Relaxed crystal structures

Er5CuS4 (C2/m), relaxed in r2SCAN+rVV10:
{"group": "C2/m", "cell": {"a": 12.964, "b": 3.806, "c": 9.556, "beta": 120}, "sites": [["Er", "2a", 0, 0, 0], ["Er", "4i", 0.1956, 0, 0.7941], ["Er", "4i", 0.4011, 0, 0.5989], ["Cu", "2c", 0, 0, 0.5], ["S", "4i", 0.1974, 0, 0.2969], ["S", "4i", 0.3967, 0, 0.0915]]}

CuGaGeS4 (I-4), relaxed in r2SCAN+rVV10:
{"group": "I-4", "cell": {"a": 5.208, "c": 10.205}, "sites": [["Cu", "2a", 0, 0, 0], ["Ga", "2c", 0, 0.5, 0.25], ["Ge", "2b", 0, 0, 0.5], ["S", "8g", 0.2345, 0.2565, 0.6288]]}

CuAlGeS4 (I-4), relaxed in r2SCAN+rVV10:
{"group": "I-4", "cell": {"a": 5.218, "c": 10.145}, "sites": [["Cu", "2a", 0, 0, 0], ["Al", "2c", 0, 0.5, 0.25], ["Ge", "2b", 0, 0, 0.5], ["S", "8g", 0.237, 0.2528, 0.6296]]}

BaCu4S4 (I4/m), relaxed in r2SCAN+rVV10:
{"group": "I4/m", "cell": {"a": 9.368, "c": 3.809}, "sites": [["Ba", "2a", 0, 0, 0], ["Cu", "8h", 0.1891, 0.3468, 0], ["S", "8h", 0.2307, 0.5837, 0]]}

BaCu4S4 (P-3m1), relaxed in r2SCAN+rVV10:
{"group": "P-3m1", "cell": {"a": 3.887, "c": 12.335}, "sites": [["Ba", "1b", 0, 0, 0.5], ["Cu", "2d", "1/3", "2/3", 0.1375], ["Cu", "2d", "1/3", "2/3", 0.7128], ["S", "2c", 0, 0, 0.0868], ["S", "2d", "1/3", "2/3", 0.3266]]}

CuZn2AlS4 (I-42m), relaxed in r2SCAN+rVV10:
{"group": "I-42m", "cell": {"a": 5.323, "c": 10.595}, "sites": [["Cu", "2a", 0, 0, 0], ["Zn", "4d", 0, 0.5, 0.25], ["Al", "2b", 0, 0, 0.5], ["S", "8i", 0.2469, 0.2469, 0.3786]]}

Er5CuS4 (I4/m), relaxed in r2SCAN+rVV10:
{"group": "I4/m", "cell": {"a": 8.619, "c": 5.479}, "sites": [["Cu", "2a", 0, 0, 0], ["Er", "2b", 0, 0, 0.5], ["Er", "8h", 0.2969, 0.1007, 0], ["S", "8h", 0.1959, 0.4032, 0]]}

Cu2ZnSiTe3S (P1), relaxed in r2SCAN+rVV10:
{"group": "P1", "cell": {"a": 5.782, "b": 5.779, "c": 6.954, "alpha": 113.69, "beta": 113.84, "gamma": 90.45}, "sites": [["Cu", "1a", 0.034, 0.034, 0.022], ["Cu", "1a", 0.2674, 0.7098, 0.4759], ["Zn", "1a", 0.7232, 0.2637, 0.486], ["Si", "1a", 0.4873, 0.486, 0.0132], ["S", "1a", 0.3779, 0.3792, 0.2389], ["Te", "1a", 0.8752, 0.8617, 0.2542], ["Te", "1a", 0.134, 0.6324, 0.7554], ["Te", "1a", 0.6202, 0.1179, 0.7554]]}
